Relaxed structures: Pnna GeAsSe(001) on C2/c LuNbO4(010)

1 cell of GeAsSe(001) on 2 of LuNbO4(010), with [100] along [101]; the film is strained by +3.5% and −3.8% in the plane and +0.1% along its normal. The learned potential PET-MAD placed the film on the substrate, for up to three pairs of terminations. DFT then relaxed up to 6 Å on each side of the interface, with the rest of the substrate held and the rest of the film rigid, and the same atoms of each slab alone.

The interface (16 As, 16 Ge, 16 Lu, 16 Nb, 64 O and 16 Se atoms), relaxed in r2SCAN+rVV10:
144
Lattice="0.3461 5.1506 0 -10.0378 0 0 0 0 57.6" pbc="T T F"
O -7.309 1.109 6.817
O -2.29 1.109 6.817
O -4.888 4.057 6.82
O 0.131 4.057 6.82
Nb -6.276 0.005 7.848
Nb -1.257 0.005 7.848
Lu -8.614 2.579 7.816
Lu -3.595 2.579 7.816
O -5.05 1.246 8.692
O -0.031 1.246 8.692
O -7.148 3.906 8.686
O -2.129 3.906 8.686
O -7.613 1.306 9.489
O -2.594 1.306 9.489
O -9.604 3.845 9.493
O -4.585 3.845 9.493
Nb -8.783 0.002 10.268
Nb -3.764 0.002 10.268
Lu -6.1 2.576 10.504
Lu -1.081 2.576 10.504
O -4.973 0.864 11.383
O 0.046 0.864 11.383
O -7.228 4.286 11.381
O -2.209 4.286 11.381
O -7.399 1.707 12.225
O -2.38 1.707 12.225
O -4.803 3.443 12.225
O 0.216 3.443 12.225
Lu -6.274 0 13.135
Lu -1.255 0 13.135
Nb -8.61 2.575 13.332
Nb -3.591 2.575 13.332
O -9.757 1.284 14.169
O -4.738 1.284 14.169
O -7.463 3.867 14.169
O -2.444 3.867 14.169
O -7.248 1.284 14.85
O -2.229 1.284 14.85
O -4.954 3.867 14.85
O 0.065 3.867 14.85
Nb -6.101 2.575 15.687
Nb -1.082 2.575 15.687
Lu -8.783 0 15.884
Lu -3.764 0 15.884
O -9.908 1.707 16.794
O -4.889 1.707 16.794
O -7.312 3.443 16.794
O -2.293 3.443 16.794
O -7.485 0.868 17.58
O -2.466 0.868 17.58
O -9.735 4.283 17.58
O -4.716 4.283 17.58
Lu -8.61 2.575 18.49
Lu -3.591 2.575 18.49
Nb -6.274 0 18.687
Nb -1.255 0 18.687
O -5.127 1.291 19.524
O -0.108 1.291 19.524
O -7.074 3.86 19.524
O -2.056 3.86 19.524
O -7.636 1.291 20.205
O -2.617 1.291 20.205
O -9.584 3.86 20.205
O -4.565 3.86 20.205
Nb -8.783 0 21.042
Nb -3.764 0 21.042
Lu -6.101 2.575 21.239
Lu -1.082 2.575 21.239
O -4.976 0.868 22.149
O 0.043 0.868 22.149
O -7.226 4.283 22.149
O -2.207 4.283 22.149
O -7.392 1.703 22.956
O -2.371 1.704 22.953
O -4.811 3.449 22.953
O 0.211 3.449 22.956
Lu -6.275 0 23.849
Lu -1.251 0.003 23.849
Nb -3.59 2.578 24.047
Nb -8.609 2.578 24.052
O -4.756 1.274 24.84
O -2.425 3.882 24.84
O -9.778 1.282 24.852
O -7.441 3.874 24.852
O -7.314 1.299 25.628
O -2.293 1.312 25.626
O -4.888 3.845 25.624
O 0.133 3.859 25.626
Nb -6.105 2.577 26.448
Nb -1.076 2.583 26.448
Lu -8.782 0.004 26.526
Lu -3.764 0.004 26.495
O -5.047 1.48 27.477
O -0.027 1.515 27.482
O -7.151 3.648 27.483
O -2.13 3.682 27.476
Se -7.122 0.811 29.558
Se -0.057 4.367 29.558
As -2.772 1.668 29.729
As -4.41 3.513 29.726
Ge -8.782 0.015 31.041
Ge -6.141 2.384 31.093
Ge -1.038 2.796 31.095
Ge -3.763 0.015 31.318
As -9.498 1.744 32.609
As -7.718 3.436 32.609
Se -5.268 1.004 32.813
Se -1.912 4.177 32.814
Se -2.078 1.666 35.497
Se -5.095 3.52 35.496
As -7.894 0.878 35.72
As -9.323 4.302 35.715
Ge -3.586 2.591 37.024
Ge -1.221 0.246 37.186
Ge -5.95 4.938 37.187
Ge -8.604 2.593 37.337
As -4.594 0.926 38.6
As -2.576 4.258 38.596
Se -0.184 1.666 38.819
Se -6.989 3.52 38.821
Se -7.156 0.942 41.398
Se -0.007 4.251 41.404
As -2.752 1.69 41.617
As -4.431 3.507 41.623
Ge -8.77 0.016 42.886
Ge -6.123 2.357 43.036
Ge -1.049 2.825 43.028
Ge -3.759 0.023 43.188
As -9.497 1.729 44.503
As -7.718 3.45 44.504
Se -5.264 0.941 44.723
Se -1.909 4.242 44.717
Se -2.058 1.668 47.408
Se -5.107 3.536 47.408
As -7.887 0.889 47.676
As -9.313 4.31 47.675
Ge -3.582 2.602 48.915
Ge -1.214 0.268 49.118
Ge -5.953 4.929 49.123
Ge -8.601 2.599 49.289
As -4.59 0.931 50.491
As -2.581 4.275 50.491
Se -0.182 1.675 50.76
Se -6.988 3.519 50.765

The strained slab of Pnna GeAsSe(001) alone (16 As, 16 Ge and 16 Se atoms), relaxed in r2SCAN+rVV10:
48
Lattice="0.3461 5.1506 0 -10.0378 0 0 0 0 34.56" pbc="T T F"
Se -7.139 0.948 6.636
Se -0.023 4.263 6.639
As -2.75 1.7 6.901
As -4.412 3.513 6.902
Ge -8.772 0.03 8.098
Ge -6.129 2.379 8.275
Ge -1.035 2.832 8.277
Ge -3.754 0.032 8.477
As -9.471 1.736 9.723
As -7.73 3.474 9.722
Se -5.277 0.982 9.98
Se -1.887 4.231 9.981
Se -2.074 1.674 12.669
Se -5.091 3.528 12.668
As -7.891 0.886 12.892
As -9.319 4.31 12.887
Ge -3.583 2.599 14.195
Ge -1.217 0.254 14.358
Ge -5.947 4.946 14.359
Ge -8.601 2.601 14.509
As -4.59 0.934 15.771
As -2.572 4.266 15.768
Se -0.181 1.673 15.991
Se -6.985 3.528 15.992
Se -7.152 0.95 18.57
Se -0.004 4.259 18.576
As -2.748 1.698 18.788
As -4.427 3.515 18.794
Ge -8.766 0.024 20.058
Ge -6.119 2.365 20.208
Ge -1.045 2.833 20.2
Ge -3.755 0.03 20.359
As -9.493 1.737 21.674
As -7.714 3.457 21.675
Se -5.261 0.949 21.894
Se -1.905 4.25 21.889
Se -2.055 1.675 24.58
Se -5.103 3.544 24.58
As -7.884 0.897 24.848
As -9.309 4.317 24.846
Ge -3.579 2.609 26.086
Ge -1.211 0.275 26.29
Ge -5.95 4.937 26.295
Ge -8.597 2.607 26.461
As -4.587 0.939 27.663
As -2.578 4.282 27.663
Se -0.178 1.683 27.932
Se -6.985 3.527 27.937
